Relaxed crystal structures

Cs2NaMoCl6 (Fm-3m), relaxed in r2SCAN+U+rVV10:
{"group": "Fm-3m", "cell": {"a": 10.371}, "sites": [["Cs", "8c", 0.25, 0.25, 0.25], ["Na", "4a", 0, 0, 0], ["Mo", "4b", 0.5, 0.5, 0.5], ["Cl", "24e", 0.2618, 0, 0]]}

Cs2MoCl6 (Fm-3m), relaxed in r2SCAN+U+rVV10:
{"group": "Fm-3m", "cell": {"a": 10.196}, "sites": [["Cs", "8c", 0.25, 0.25, 0.25], ["Mo", "4a", 0, 0, 0], ["Cl", "24e", 0.2356, 0, 0]]}

HfMoCl8 (P2), relaxed in r2SCAN+U+rVV10:
{"group": "P2", "cell": {"a": 6.277, "b": 7.13, "c": 6.189, "beta": 109.95}, "sites": [["Hf", "1a", 0, 0.165, 0], ["Mo", "1b", 0, 0.857, 0.5], ["Cl", "2e", 0.7386, 0.3747, 0.77], ["Cl", "2e", 0.2514, 0.6547, 0.7326], ["Cl", "2e", 0.225, 0.1246, 0.7393], ["Cl", "2e", 0.2262, 0.8876, 0.2464]]}

Cs2MoOCl5 (Cmcm), relaxed in r2SCAN+U+rVV10:
{"group": "Cmcm", "cell": {"a": 7.211, "b": 16.327, "c": 8.544}, "sites": [["Cs", "4c", 0, 0.4661, 0.25], ["Cs", "4c", 0, 0.7726, 0.25], ["Mo", "4c", 0, 0.1001, 0.25], ["O", "4c", 0, -0.0023, 0.25], ["Cl", "4c", 0, 0.2583, 0.25], ["Cl", "16h", 0.2365, 0.1156, 0.4477]]}

MoOCl3 (P-421m), relaxed in HSE06:
{"group": "P-42_1m", "cell": {"a": 11.859, "c": 4.02}, "sites": [["Mo", "4e", 0.1095, 0.6095, 0.3304], ["O", "4e", 0.1024, 0.6024, 0.7451], ["Cl", "4e", 0.4041, 0.9041, 0.7722], ["Cl", "8f", 0.2972, 0.5992, 0.2351]]}

Mo2O2BrCl5 (P21), relaxed in r2SCAN+U+rVV10:
{"group": "P2_1", "cell": {"a": 10.748, "b": 10.922, "c": 3.894, "beta": 90.01}, "sites": [["Mo", "2a", 0.8713, 0.621, 0.3312], ["Mo", "2a", 0.623, 0.3883, 0.332], ["O", "2a", 0.8627, 0.6116, 0.7693], ["O", "2a", 0.6325, 0.3971, 0.7687], ["Cl", "2a", 0.8526, 0.3956, 0.2449], ["Cl", "2a", 0.6411, 0.6132, 0.2451], ["Br", "2a", 0.095, 0.608, 0.2494], ["Cl", "2a", 0.8656, 0.8275, 0.2474], ["Cl", "2a", 0.4131, 0.4002, 0.2476], ["Cl", "2a", 0.6282, 0.1814, 0.2475]]}

Mo2O2BrCl5 (Cm), relaxed in r2SCAN+U+rVV10:
{"group": "Cm", "cell": {"a": 15.413, "b": 15.24, "c": 3.894, "beta": 89.98}, "sites": [["Mo", "2a", 0.12, 0, 0.332], ["Mo", "2a", 0.8804, 0, 0.3348], ["Mo", "4b", 0.5031, 0.1207, 0.6698], ["O", "2a", 0.1116, 0, 0.7715], ["O", "2a", 0.8895, 0, 0.7714], ["O", "4b", 0.5028, 0.1112, 0.2331], ["Cl", "4b", 0.9998, 0.1078, 0.2475], ["Br", "4b", 0.226, 0.1163, 0.2514], ["Cl", "4b", 0.7813, 0.1094, 0.2504], ["Cl", "2a", 0.6099, 0, 0.7565], ["Cl", "2a", 0.3963, 0, 0.7577], ["Cl", "4b", 0.6114, 0.22, 0.7549], ["Cl", "4b", 0.396, 0.2219, 0.754]]}

Mo2O2BrCl5 (Pc), relaxed in r2SCAN+U+rVV10:
{"group": "Pn", "cell": {"a": 10.746, "b": 10.923, "c": 3.893, "beta": 89.98}, "sites": [["Mo", "2a", 0.8713, 0.3665, 0.3312], ["Mo", "2a", 0.6223, 0.1343, 0.3337], ["O", "2a", 0.8625, 0.3576, 0.7694], ["O", "2a", 0.6316, 0.1436, 0.7704], ["Cl", "2a", 0.852, 0.1412, 0.2464], ["Cl", "2a", 0.641, 0.3594, 0.2461], ["Br", "2a", 0.0948, 0.3521, 0.2482], ["Cl", "2a", 0.8682, 0.5734, 0.248], ["Cl", "2a", 0.4122, 0.1457, 0.2495], ["Cl", "2a", 0.6292, 0.928, 0.2481]]}

Mo2O2BrCl5 (P21), relaxed in r2SCAN+U+rVV10:
{"group": "P2_1", "cell": {"a": 5.75, "b": 13.601, "c": 6.053, "beta": 86.71}, "sites": [["Mo", "2a", -0.0143, 0.09, 0.0646], ["Mo", "2a", -0.0205, 0.9098, 0.5659], ["O", "2a", 0.1798, 0.1691, 0.1462], ["O", "2a", 0.1646, 0.8278, 0.6517], ["Cl", "2a", 0.7181, 0.1874, 0.9032], ["Br", "2a", 0.6894, 0.8081, 0.3973], ["Cl", "2a", 0.1879, 0.0568, 0.6992], ["Cl", "2a", 0.1826, 0.9404, 0.1999], ["Cl", "2a", 0.7275, 0.0678, 0.3767], ["Cl", "2a", 0.7227, 0.937, 0.8768]]}
